Relaxed structures: P-3m1 MgCl2(0001) on C2/m SrBi2O4(100)

10 cells of MgCl2(0001) on 4 of SrBi2O4(100), with [1-100] along [001]; the film is strained by −3.6% and −4.0% in the plane and +3.9% along its normal. The learned potential PET-MAD placed the film on the substrate, for up to three pairs of terminations. DFT then relaxed up to 6 Å on each side of the interface, with the rest of the substrate held and the rest of the film rigid, and the same atoms of each slab alone.

The interface (32 Bi, 80 Cl, 40 Mg, 64 O and 16 Sr atoms), relaxed in r2SCAN+rVV10:
232
Lattice="0 6.0357 0 -17.3496 0 0 0 0 53.76" pbc="T T F"
Bi -15.18 3.102 6.746
Bi -10.843 3.102 6.746
Bi -6.505 3.102 6.746
Bi -2.168 3.102 6.746
O -17.346 3.734 7.044
O -13.009 3.734 7.044
O -8.671 3.734 7.044
O -4.334 3.734 7.044
O -15.179 5.21 7.09
O -10.841 5.21 7.09
O -6.504 5.21 7.09
O -2.167 5.21 7.09
Bi -13.013 5.894 7.171
Bi -8.675 5.894 7.171
Bi -4.338 5.894 7.171
Bi -0.001 5.894 7.171
O -15.178 2.382 8.64
O -10.841 2.382 8.64
O -6.504 2.382 8.64
O -2.166 2.382 8.64
O -13.011 5.843 9.185
O -8.674 5.843 9.185
O -4.337 5.843 9.185
O 0.001 5.843 9.185
Sr -13.011 3.428 9.804
Sr -8.674 3.428 9.804
Sr -4.336 3.428 9.804
Sr 0.001 3.428 9.804
Sr -15.18 0.557 10.326
Sr -10.842 0.557 10.326
Sr -6.505 0.557 10.326
Sr -2.167 0.557 10.326
O -15.181 4.189 10.954
O -10.844 4.189 10.954
O -6.506 4.189 10.954
O -2.169 4.189 10.954
O -13.012 1.597 11.494
O -8.675 1.597 11.494
O -4.337 1.597 11.494
O 0 1.597 11.494
Bi -15.181 4.112 12.969
Bi -10.844 4.112 12.969
Bi -6.506 4.112 12.969
Bi -2.169 4.112 12.969
O -15.181 0.244 13.121
O -10.844 0.244 13.121
O -6.506 0.244 13.121
O -2.169 0.244 13.121
O -13.012 4.797 13.115
O -8.675 4.797 13.115
O -4.337 4.797 13.115
O 0 4.797 13.115
Bi -13.012 0.891 13.408
Bi -8.675 0.891 13.408
Bi -4.337 0.891 13.408
Bi 0 0.891 13.408
Bi -13.012 3.786 16.297
Bi -8.675 3.786 16.297
Bi -4.337 3.786 16.297
Bi 0 3.786 16.297
O -15.181 4.433 16.583
O -10.844 4.433 16.583
O -6.506 4.433 16.583
O -2.169 4.433 16.583
O -13.012 5.916 16.59
O -8.675 5.916 16.59
O -4.337 5.916 16.59
O 0 5.916 16.59
Bi -15.181 0.565 16.736
Bi -10.844 0.565 16.736
Bi -6.506 0.565 16.736
Bi -2.169 0.565 16.736
O -13.012 3.08 18.211
O -8.675 3.08 18.211
O -4.337 3.08 18.211
O 0 3.08 18.211
O -15.181 0.493 18.745
O -10.844 0.49 18.745
O -6.505 0.492 18.745
O -2.169 0.494 18.745
Sr -15.182 4.118 19.367
Sr -10.844 4.114 19.368
Sr -6.505 4.117 19.367
Sr -2.168 4.121 19.367
Sr -13.013 1.243 19.902
Sr -8.675 1.242 19.902
Sr -4.337 1.247 19.902
Sr 0 1.248 19.903
O -13.012 4.859 20.515
O -8.675 4.857 20.514
O -4.338 4.865 20.515
O 0 4.869 20.517
O -15.183 2.294 21.067
O -10.844 2.287 21.071
O -6.505 2.292 21.068
O -2.167 2.299 21.066
Bi -13.016 4.803 22.522
Bi -8.672 4.8 22.521
Bi -4.333 4.812 22.523
Bi -0.002 4.815 22.525
O -13.012 0.929 22.638
O -8.675 0.926 22.633
O -4.339 0.939 22.646
O -15.182 5.486 22.619
O -10.844 5.469 22.626
O -6.504 5.479 22.622
O -2.168 5.497 22.613
O 0 0.941 22.659
Bi -10.843 1.543 22.955
Bi -15.179 1.559 22.955
Bi -6.508 1.553 22.954
Bi -2.17 1.57 22.954
Cl -15.92 0.139 26.244
Cl -5.504 0.145 26.242
Cl -2.037 0.126 26.249
Cl -12.447 0.165 26.237
Cl -8.977 0.169 26.236
Cl -3.779 3.157 26.238
Cl -0.299 3.152 26.234
Cl -14.17 3.183 26.251
Cl -10.709 3.208 26.267
Cl -7.254 3.192 26.257
Mg -3.773 1.149 27.665
Mg -0.302 1.146 27.662
Mg -14.181 1.164 27.661
Mg -10.711 1.179 27.662
Mg -7.243 1.169 27.661
Mg -15.918 4.17 27.665
Mg -12.447 4.197 27.681
Mg -8.977 4.201 27.685
Mg -5.507 4.177 27.669
Mg -2.038 4.158 27.661
Cl -15.919 2.162 29.081
Cl -12.449 2.176 29.087
Cl -8.975 2.177 29.089
Cl -5.505 2.165 29.084
Cl -2.037 2.154 29.082
Cl -14.188 5.193 29.088
Cl -10.713 5.21 29.096
Cl -7.236 5.199 29.092
Cl -3.77 5.175 29.085
Cl -0.305 5.171 29.083
Cl -15.916 0.158 32.196
Cl -12.446 0.158 32.196
Cl -8.976 0.158 32.196
Cl -5.506 0.158 32.196
Cl -2.036 0.158 32.196
Cl -14.181 3.176 32.196
Cl -10.711 3.176 32.196
Cl -7.241 3.176 32.196
Cl -3.771 3.176 32.196
Cl -0.301 3.176 32.196
Mg -14.181 1.164 33.615
Mg -10.711 1.164 33.615
Mg -7.241 1.164 33.615
Mg -3.771 1.164 33.615
Mg -0.301 1.164 33.615
Mg -15.916 4.182 33.615
Mg -12.446 4.182 33.615
Mg -8.976 4.182 33.615
Mg -5.506 4.182 33.615
Mg -2.036 4.182 33.615
Cl -15.916 2.17 35.034
Cl -12.446 2.17 35.034
Cl -8.976 2.17 35.034
Cl -5.506 2.17 35.034
Cl -2.036 2.17 35.034
Cl -14.181 5.188 35.034
Cl -10.711 5.188 35.034
Cl -7.241 5.188 35.034
Cl -3.771 5.188 35.034
Cl -0.301 5.188 35.034
Cl -15.916 0.158 38.267
Cl -12.446 0.158 38.267
Cl -8.976 0.158 38.267
Cl -5.506 0.158 38.267
Cl -2.036 0.158 38.267
Cl -14.181 3.176 38.267
Cl -10.711 3.176 38.267
Cl -7.241 3.176 38.267
Cl -3.771 3.176 38.267
Cl -0.301 3.176 38.267
Mg -14.181 1.164 39.686
Mg -10.711 1.164 39.686
Mg -7.241 1.164 39.686
Mg -3.771 1.164 39.686
Mg -0.301 1.164 39.686
Mg -15.916 4.182 39.686
Mg -12.446 4.182 39.686
Mg -8.976 4.182 39.686
Mg -5.506 4.182 39.686
Mg -2.036 4.182 39.686
Cl -15.916 2.17 41.105
Cl -12.446 2.17 41.105
Cl -8.976 2.17 41.105
Cl -5.506 2.17 41.105
Cl -2.036 2.17 41.105
Cl -14.181 5.188 41.105
Cl -10.711 5.188 41.105
Cl -7.241 5.188 41.105
Cl -3.771 5.188 41.105
Cl -0.301 5.188 41.105
Cl -15.92 0.158 44.204
Cl -12.45 0.158 44.204
Cl -8.981 0.158 44.204
Cl -5.511 0.158 44.204
Cl -2.041 0.158 44.204
Cl -14.185 3.176 44.204
Cl -10.716 3.176 44.204
Cl -7.246 3.176 44.204
Cl -3.776 3.176 44.204
Cl -0.306 3.176 44.204
Mg -14.188 1.165 45.62
Mg -10.718 1.165 45.62
Mg -7.248 1.165 45.62
Mg -3.778 1.165 45.62
Mg -0.308 1.165 45.62
Mg -15.923 4.183 45.62
Mg -12.453 4.183 45.62
Mg -8.983 4.183 45.62
Mg -5.513 4.183 45.62
Mg -2.043 4.183 45.62
Cl -15.921 2.171 47.046
Cl -12.451 2.171 47.046
Cl -8.982 2.171 47.046
Cl -5.512 2.171 47.046
Cl -2.042 2.171 47.046
Cl -14.187 5.189 47.046
Cl -10.717 5.189 47.046
Cl -7.247 5.189 47.046
Cl -3.777 5.189 47.046
Cl -0.307 5.189 47.046

The strained slab of P-3m1 MgCl2(0001) alone (80 Cl and 40 Mg atoms), relaxed in r2SCAN+rVV10:
120
Lattice="0 6.0357 0 -17.3496 0 0 0 0 34.56" pbc="T T F"
Cl -15.909 0.149 6.884
Cl -12.439 0.149 6.884
Cl -8.97 0.149 6.883
Cl -5.5 0.149 6.884
Cl -2.03 0.148 6.885
Cl -14.174 3.167 6.884
Cl -10.704 3.167 6.883
Cl -7.234 3.167 6.884
Cl -3.764 3.167 6.884
Cl -0.294 3.167 6.884
Mg -14.174 1.158 8.309
Mg -10.704 1.159 8.309
Mg -7.235 1.158 8.309
Mg -3.766 1.158 8.309
Mg -0.295 1.158 8.309
Mg -15.909 4.176 8.309
Mg -12.439 4.176 8.309
Mg -8.969 4.177 8.31
Mg -5.5 4.176 8.31
Mg -2.029 4.176 8.31
Cl -15.908 2.163 9.726
Cl -12.439 2.164 9.726
Cl -8.968 2.164 9.726
Cl -5.5 2.163 9.726
Cl -2.03 2.163 9.726
Cl -14.173 5.182 9.726
Cl -10.704 5.183 9.726
Cl -7.234 5.181 9.726
Cl -3.764 5.181 9.726
Cl -0.294 5.181 9.726
Cl -15.911 0.15 12.826
Cl -12.441 0.15 12.826
Cl -8.971 0.15 12.826
Cl -5.501 0.15 12.826
Cl -2.031 0.15 12.826
Cl -14.176 3.167 12.826
Cl -10.706 3.167 12.826
Cl -7.236 3.167 12.826
Cl -3.766 3.167 12.826
Cl -0.296 3.167 12.826
Mg -14.176 1.156 14.246
Mg -10.706 1.156 14.246
Mg -7.236 1.156 14.246
Mg -3.766 1.156 14.246
Mg -0.296 1.156 14.246
Mg -15.911 4.173 14.246
Mg -12.441 4.173 14.246
Mg -8.971 4.173 14.246
Mg -5.501 4.173 14.246
Mg -2.031 4.173 14.246
Cl -15.911 2.162 15.665
Cl -12.441 2.162 15.665
Cl -8.971 2.162 15.665
Cl -5.501 2.162 15.665
Cl -2.031 2.162 15.665
Cl -14.176 5.179 15.665
Cl -10.706 5.179 15.665
Cl -7.236 5.179 15.665
Cl -3.766 5.179 15.665
Cl -0.296 5.179 15.665
Cl -15.911 0.15 18.898
Cl -12.441 0.15 18.898
Cl -8.971 0.15 18.898
Cl -5.501 0.15 18.898
Cl -2.031 0.15 18.898
Cl -14.176 3.167 18.898
Cl -10.706 3.167 18.898
Cl -7.236 3.167 18.898
Cl -3.766 3.167 18.898
Cl -0.296 3.167 18.898
Mg -14.176 1.156 20.317
Mg -10.706 1.156 20.317
Mg -7.236 1.156 20.317
Mg -3.766 1.156 20.317
Mg -0.296 1.156 20.317
Mg -15.911 4.173 20.317
Mg -12.441 4.173 20.317
Mg -8.971 4.173 20.317
Mg -5.501 4.173 20.317
Mg -2.031 4.173 20.317
Cl -15.911 2.162 21.736
Cl -12.441 2.162 21.736
Cl -8.971 2.162 21.736
Cl -5.501 2.162 21.736
Cl -2.031 2.162 21.736
Cl -14.176 5.179 21.736
Cl -10.706 5.179 21.736
Cl -7.236 5.179 21.736
Cl -3.766 5.179 21.736
Cl -0.296 5.179 21.736
Cl -15.915 0.15 24.835
Cl -12.445 0.15 24.835
Cl -8.975 0.15 24.835
Cl -5.505 0.15 24.835
Cl -2.035 0.15 24.835
Cl -14.18 3.167 24.835
Cl -10.71 3.167 24.835
Cl -7.24 3.167 24.835
Cl -3.77 3.167 24.835
Cl -0.3 3.167 24.835
Mg -14.182 1.157 26.25
Mg -10.712 1.157 26.25
Mg -7.242 1.157 26.25
Mg -3.773 1.157 26.25
Mg -0.303 1.157 26.25
Mg -15.917 4.175 26.25
Mg -12.447 4.175 26.25
Mg -8.977 4.175 26.25
Mg -5.507 4.175 26.25
Mg -2.038 4.175 26.25
Cl -15.916 2.163 27.677
Cl -12.446 2.163 27.677
Cl -8.976 2.163 27.677
Cl -5.506 2.163 27.677
Cl -2.036 2.163 27.677
Cl -14.181 5.18 27.677
Cl -10.711 5.18 27.677
Cl -7.241 5.18 27.677
Cl -3.771 5.18 27.677
Cl -0.301 5.18 27.677
